Relaxed structures: I41/amd Sn(100) on Cmcm YGe3(010)

5 cells of Sn(100) on 6 of YGe3(010), with [012] along [102]; the film is strained by +1.3% and −1.0% in the plane and −0.4% along its normal. The learned potential PET-MAD placed the film on the substrate, for up to three pairs of terminations. DFT then relaxed up to 6 Å on each side of the interface, with the rest of the substrate held and the rest of the film rigid, and the same atoms of each slab alone.

The interface (Ge72Sn40Y24), relaxed in r2SCAN+rVV10:
136
Lattice="7.7725 3.9983 0 -7.7725 7.9966 0 0 0 43.2" pbc="T T F"
Ge 0.968 1.999 6.569
Ge -0.97 3.998 6.599
Ge 2.916 3.998 6.599
Ge 6.802 3.998 6.599
Ge -2.919 5.997 6.569
Ge 0.968 5.997 6.569
Ge 4.854 5.997 6.569
Ge -4.856 7.997 6.599
Ge -0.97 7.997 6.599
Ge 2.916 7.997 6.599
Ge -2.919 9.995 6.569
Ge 0.968 9.995 6.569
Ge 0.975 2.006 9.055
Ge -0.981 3.996 9.102
Ge 2.905 3.996 9.102
Ge 6.791 3.996 9.102
Ge -2.911 6.005 9.055
Ge 0.975 6.005 9.055
Ge 4.862 6.005 9.055
Ge -4.867 7.995 9.102
Ge -0.981 7.995 9.102
Ge 2.905 7.995 9.102
Ge -2.911 10.003 9.055
Ge 0.975 10.003 9.055
Y -0.972 1.999 11.364
Y 2.915 1.999 11.364
Y -4.858 5.997 11.364
Y -0.972 5.997 11.364
Y 2.915 5.997 11.364
Y -0.972 9.996 11.364
Ge -2.915 3.998 12.327
Ge 0.972 3.998 12.327
Ge 4.858 3.998 12.327
Ge -6.801 7.997 12.327
Ge -2.915 7.997 12.327
Ge 0.972 7.997 12.327
Ge -0.972 3.998 13.924
Ge 2.915 3.998 13.924
Ge 6.801 3.998 13.924
Ge -4.858 7.997 13.924
Ge -0.972 7.997 13.924
Ge 2.915 7.997 13.924
Y 0.972 1.999 14.888
Y -2.915 5.997 14.888
Y 0.972 5.997 14.888
Y 4.858 5.997 14.888
Y -2.915 9.996 14.888
Y 0.972 9.996 14.888
Ge -2.915 3.998 17.13
Ge 0.972 3.998 17.13
Ge 4.858 3.998 17.13
Ge -6.801 7.997 17.13
Ge -2.915 7.997 17.13
Ge 0.972 7.997 17.13
Ge -0.972 1.999 17.176
Ge 2.915 1.999 17.176
Ge -4.858 5.997 17.176
Ge -0.972 5.997 17.176
Ge 2.915 5.997 17.176
Ge -0.972 9.996 17.176
Ge -0.972 1.999 19.644
Ge 2.915 1.999 19.644
Ge -2.915 3.998 19.599
Ge 0.972 3.998 19.599
Ge 4.858 3.998 19.599
Ge -4.858 5.997 19.644
Ge -0.972 5.997 19.644
Ge 2.915 5.997 19.644
Ge -6.801 7.997 19.599
Ge -2.915 7.997 19.599
Ge 0.972 7.997 19.599
Ge -0.972 9.996 19.644
Y -0.971 4.004 21.886
Y 2.918 4.003 21.889
Y 6.806 3.995 21.889
Y -4.858 8 21.885
Y -0.969 8.001 21.888
Y 2.922 7.995 21.889
Ge 0.972 2.006 22.821
Ge -2.912 6.003 22.822
Ge 0.976 6.005 22.832
Ge 4.865 5.992 22.835
Ge -2.91 10.003 22.833
Ge 0.98 9.991 22.83
Ge -0.959 1.988 24.439
Ge 2.899 2.029 24.443
Ge -4.845 5.989 24.439
Ge -0.985 6.03 24.448
Ge 2.934 5.992 24.466
Ge -0.955 9.988 24.464
Y -2.877 3.989 25.311
Y 0.935 4.044 25.279
Y 4.885 3.977 25.311
Y -6.774 7.985 25.302
Y -2.961 8.036 25.277
Y 1.003 7.984 25.301
Sn 2.118 2.855 27.905
Sn -0.993 3.722 27.939
Sn -4.412 4.586 27.946
Sn 7.149 4.628 27.941
Sn 4.181 5.599 27.897
Sn 1.073 6.141 27.914
Sn -1.944 6.784 27.92
Sn -5.007 7.839 27.942
Sn 0.462 9.615 27.92
Sn -2.606 10.041 27.897
Sn -0.104 0.537 30.85
Sn 1.708 3.047 30.836
Sn -1.428 3.85 30.844
Sn 4.531 5.333 30.824
Sn 1.428 6.116 30.837
Sn -1.685 6.931 30.848
Sn -4.773 7.727 30.844
Sn -2.961 10.259 30.818
Sn 3.247 8.637 30.854
Sn 0.138 9.453 30.854
Sn 2.395 2.874 33.798
Sn -0.714 3.674 33.798
Sn -3.823 4.473 33.798
Sn 6.94 4.696 33.793
Sn 3.831 5.496 33.793
Sn 0.722 6.295 33.793
Sn -2.387 7.095 33.793
Sn -5.496 7.895 33.793
Sn 0.841 9.271 33.798
Sn -2.268 10.071 33.798
Sn -0.013 0.502 36.661
Sn 1.563 3.077 36.669
Sn -1.546 3.876 36.669
Sn 4.651 5.3 36.661
Sn 1.542 6.1 36.661
Sn -1.567 6.899 36.661
Sn -4.676 7.699 36.661
Sn 3.118 8.674 36.669
Sn 0.009 9.474 36.669
Sn -3.1 10.274 36.669

The strained slab of I41/amd Sn(100) alone (Sn40), relaxed in r2SCAN+rVV10:
40
Lattice="7.7725 3.9983 0 -7.7725 7.9966 0 0 0 21.6" pbc="T T F"
Sn 2.805 2.767 6.51
Sn -0.262 3.562 6.506
Sn -3.422 4.372 6.522
Sn 6.53 4.824 6.504
Sn 3.448 5.61 6.529
Sn 0.29 6.424 6.507
Sn -2.771 7.214 6.516
Sn -5.913 8.016 6.52
Sn 1.277 9.158 6.501
Sn -1.839 9.966 6.519
Sn 0.048 0.486 9.243
Sn 1.539 3.097 9.249
Sn -1.564 3.901 9.235
Sn 1.603 6.08 9.235
Sn -4.603 7.677 9.239
Sn -0.006 9.495 9.241
Sn -3.13 10.299 9.241
Sn 4.732 5.279 9.251
Sn -1.495 6.883 9.251
Sn 3.084 8.698 9.251
Sn 2.41 2.877 12.183
Sn -0.699 3.677 12.183
Sn -3.807 4.476 12.183
Sn 6.955 4.699 12.178
Sn 3.846 5.499 12.178
Sn 0.737 6.299 12.178
Sn -2.372 7.098 12.178
Sn -5.481 7.898 12.178
Sn 0.856 9.274 12.183
Sn -2.253 10.074 12.183
Sn 0.002 0.505 15.046
Sn 4.666 5.303 15.046
Sn 1.557 6.103 15.046
Sn -1.552 6.903 15.046
Sn -4.661 7.702 15.046
Sn 1.579 3.08 15.055
Sn -1.53 3.88 15.055
Sn 3.133 8.678 15.055
Sn 0.024 9.477 15.055
Sn -3.085 10.277 15.055

The interface (Ge72Sn40Y24), relaxed in r2SCAN+rVV10:
136
Lattice="7.7725 3.9983 0 -7.7725 7.9966 0 0 0 43.2" pbc="T T F"
Ge 0.972 1.987 6.527
Ge -0.944 4.003 6.547
Ge 2.942 4.003 6.547
Ge 6.828 4.003 6.547
Ge -2.914 5.985 6.527
Ge 0.972 5.985 6.527
Ge 4.858 5.985 6.527
Ge -4.83 8.002 6.547
Ge -0.944 8.002 6.547
Ge 2.942 8.002 6.547
Ge -2.914 9.983 6.527
Ge 0.972 9.983 6.527
Y -0.972 1.996 8.994
Y 2.914 1.996 8.994
Y -4.859 5.995 8.994
Y -0.973 5.995 8.994
Y 2.914 5.995 8.994
Y -0.973 9.993 8.994
Ge -2.915 3.995 9.868
Ge 0.971 3.995 9.868
Ge 4.857 3.995 9.868
Ge -6.801 7.993 9.868
Ge -2.915 7.993 9.868
Ge 0.971 7.993 9.868
Ge -0.972 3.998 11.479
Ge 2.915 3.998 11.479
Ge 6.801 3.998 11.479
Ge -4.858 7.997 11.479
Ge -0.972 7.997 11.479
Ge 2.915 7.997 11.479
Y 0.972 1.999 12.442
Y -2.915 5.997 12.442
Y 0.972 5.997 12.442
Y 4.858 5.997 12.442
Y -2.915 9.996 12.442
Y 0.972 9.996 12.442
Ge -0.972 1.999 14.73
Ge 2.915 1.999 14.73
Ge -2.915 3.998 14.685
Ge 0.972 3.998 14.685
Ge 4.858 3.998 14.685
Ge -4.858 5.997 14.73
Ge -0.972 5.997 14.73
Ge 2.915 5.997 14.73
Ge -6.801 7.997 14.685
Ge -2.915 7.997 14.685
Ge 0.972 7.997 14.685
Ge -0.972 9.996 14.73
Ge -0.972 1.999 17.199
Ge 2.915 1.999 17.199
Ge -2.915 3.998 17.153
Ge 0.972 3.998 17.153
Ge 4.858 3.998 17.153
Ge -4.858 5.997 17.199
Ge -0.972 5.997 17.199
Ge 2.915 5.997 17.199
Ge -6.801 7.997 17.153
Ge -2.915 7.997 17.153
Ge 0.972 7.997 17.153
Ge -0.972 9.996 17.199
Y -0.972 3.998 19.441
Y 2.915 3.998 19.441
Y 6.801 3.998 19.441
Y -4.858 7.997 19.441
Y -0.972 7.997 19.441
Y 2.915 7.997 19.441
Ge 0.972 1.999 20.405
Ge -2.915 5.997 20.405
Ge 0.972 5.997 20.405
Ge 4.858 5.997 20.405
Ge -2.915 9.996 20.405
Ge 0.972 9.996 20.405
Ge -0.975 2.012 22.002
Ge 2.922 1.989 22.004
Ge -4.864 6.005 22.003
Ge -0.967 5.983 22.002
Ge 2.915 5.996 22.002
Ge -0.971 9.994 21.998
Y -2.928 4.012 22.937
Y 0.987 3.982 22.938
Y 4.865 3.998 22.921
Y -6.814 8.007 22.927
Y -2.901 7.981 22.93
Y 0.967 7.992 22.922
Ge 0.961 1.989 25.215
Ge 2.953 4.032 25.234
Ge 6.79 4.001 25.242
Ge -2.891 6.004 25.215
Ge 1.004 5.985 25.203
Ge 4.838 6.005 25.197
Ge -0.957 8.027 25.244
Ge 2.883 7.992 25.236
Ge -2.904 9.985 25.189
Ge 0.968 10 25.183
Ge -0.97 4.013 25.287
Ge -4.857 8.013 25.303
Sn -2.014 2.704 27.753
Sn 0.088 5.3 27.76
Sn -6.122 6.793 27.776
Sn -3.573 9.221 27.793
Sn 1.125 1.938 27.907
Sn 6.301 3.609 27.892
Sn 3.132 4.435 27.903
Sn -3.051 6.087 27.905
Sn 2.72 7.564 27.901
Sn -0.448 8.381 27.896
Sn 0.617 2.121 30.916
Sn -2.457 2.882 30.884
Sn 6.801 3.513 30.901
Sn 3.671 4.295 30.915
Sn 0.537 5.124 30.887
Sn -2.539 5.885 30.914
Sn -5.69 6.728 30.904
Sn 2.183 7.712 30.913
Sn -0.949 8.49 30.904
Sn -4.003 9.275 30.911
Sn 1.432 1.891 33.86
Sn -1.677 2.69 33.86
Sn 5.977 3.713 33.855
Sn 2.868 4.513 33.855
Sn -0.241 5.312 33.855
Sn -3.35 6.112 33.855
Sn -6.459 6.911 33.855
Sn 2.987 7.488 33.86
Sn -0.122 8.288 33.86
Sn -3.231 9.088 33.86
Sn 0.6 2.093 36.731
Sn -2.509 2.893 36.731
Sn 6.797 3.517 36.722
Sn 3.688 4.317 36.722
Sn 0.579 5.116 36.722
Sn -2.53 5.916 36.722
Sn -5.639 6.716 36.722
Sn 2.155 7.691 36.731
Sn -0.954 8.491 36.731
Sn -4.063 9.29 36.731

The interface (Ge72Sn40Y24), relaxed in r2SCAN+rVV10:
136
Lattice="7.7725 3.9983 0 -7.7725 7.9966 0 0 0 43.2" pbc="T T F"
Y -0.974 4.001 6.573
Y 2.912 4.001 6.573
Y 6.799 4.001 6.573
Y -4.86 8 6.573
Y -0.974 8 6.573
Y 2.912 8 6.573
Ge 0.97 2 7.09
Ge -2.916 5.998 7.09
Ge 0.97 5.998 7.09
Ge 4.856 5.998 7.09
Ge -2.916 9.996 7.09
Ge 0.97 9.996 7.09
Ge -0.97 1.999 8.806
Ge 2.916 1.999 8.806
Ge -4.857 5.997 8.806
Ge -0.97 5.997 8.806
Ge 2.916 5.997 8.806
Ge -0.97 9.996 8.806
Y -2.914 3.997 9.791
Y 0.972 3.996 9.791
Y 4.859 3.997 9.791
Y -6.8 7.995 9.791
Y -2.914 7.995 9.791
Y 0.972 7.995 9.791
Ge 0.972 1.999 12.008
Ge -2.915 5.997 12.008
Ge 0.972 5.997 12.008
Ge 4.858 5.997 12.008
Ge -2.915 9.996 12.008
Ge 0.972 9.996 12.008
Ge -0.972 3.998 12.053
Ge 2.915 3.998 12.053
Ge 6.801 3.998 12.053
Ge -4.858 7.997 12.053
Ge -0.972 7.997 12.053
Ge 2.915 7.997 12.053
Ge 0.972 1.999 14.476
Ge -0.972 3.998 14.522
Ge 2.915 3.998 14.522
Ge 6.801 3.998 14.522
Ge -2.915 5.997 14.476
Ge 0.972 5.997 14.476
Ge 4.858 5.997 14.476
Ge -4.858 7.997 14.522
Ge -0.972 7.997 14.522
Ge 2.915 7.997 14.522
Ge -2.915 9.996 14.476
Ge 0.972 9.996 14.476
Y -0.972 1.999 16.764
Y 2.915 1.999 16.764
Y -4.858 5.997 16.764
Y -0.972 5.997 16.764
Y 2.915 5.997 16.764
Y -0.972 9.996 16.764
Ge -2.915 3.998 17.728
Ge 0.972 3.998 17.728
Ge 4.858 3.998 17.728
Ge -6.801 7.997 17.728
Ge -2.915 7.997 17.728
Ge 0.972 7.997 17.728
Ge -0.972 3.998 19.325
Ge 2.915 3.998 19.325
Ge 6.801 3.998 19.325
Ge -4.858 7.997 19.325
Ge -0.972 7.997 19.325
Ge 2.915 7.997 19.325
Y 0.972 1.999 20.288
Y -2.915 5.997 20.288
Y 0.972 5.997 20.288
Y 4.858 5.997 20.288
Y -2.915 9.996 20.288
Y 0.972 9.996 20.288
Ge -2.893 8.014 22.446
Ge 0.987 4.012 22.458
Ge 2.891 6.003 22.512
Ge -0.989 9.976 22.549
Ge 2.853 1.875 22.618
Ge -0.972 1.988 22.585
Ge -3.004 3.909 22.595
Ge 4.956 4.054 22.626
Ge -0.943 6.117 22.641
Ge -4.795 6.152 22.627
Ge -6.807 7.986 22.556
Ge 0.939 7.973 22.629
Ge 0.857 4.144 24.919
Ge -2.864 8.064 24.945
Ge 2.813 5.931 25.011
Ge -0.862 9.813 25.038
Ge 3.077 2.02 25.126
Ge -0.727 2.114 25.111
Ge -2.823 3.663 25.106
Ge 4.639 4.011 25.137
Ge -1.382 5.767 25.128
Ge -4.956 6.327 25.147
Ge -7.06 7.898 25.1
Ge 1.376 8.225 25.144
Sn 2.395 1.943 27.853
Sn 5.402 4.108 27.861
Sn 2.246 5.005 27.936
Sn -0.808 5.714 27.874
Sn -3.985 6.528 27.9
Sn 4.04 7.489 27.912
Sn 0.813 8.32 27.906
Sn -2.224 9.038 27.93
Sn -0.691 2.652 27.976
Sn -7.044 7.384 27.991
Sn 3.105 1.73 30.849
Sn 4.69 4.314 30.841
Sn 0.02 2.523 30.903
Sn -3.13 3.319 30.857
Sn 1.615 5.118 30.879
Sn -1.533 5.907 30.865
Sn -4.627 6.718 30.856
Sn 1.554 8.12 30.872
Sn -1.592 8.907 30.881
Sn -0.002 11.5 30.912
Sn 2.288 1.925 33.825
Sn -0.821 2.725 33.825
Sn 5.516 4.101 33.83
Sn 2.407 4.901 33.83
Sn -0.702 5.7 33.83
Sn -3.811 6.5 33.83
Sn -6.92 7.3 33.83
Sn 3.842 7.523 33.825
Sn 0.734 8.322 33.825
Sn -2.376 9.122 33.825
Sn 3.107 1.729 36.692
Sn -0.002 2.529 36.692
Sn -3.111 3.329 36.692
Sn 4.684 4.304 36.701
Sn 1.575 5.104 36.701
Sn -1.534 5.903 36.701
Sn -4.643 6.703 36.701
Sn 1.553 8.127 36.692
Sn -1.556 8.926 36.692
Sn 0.02 11.501 36.701
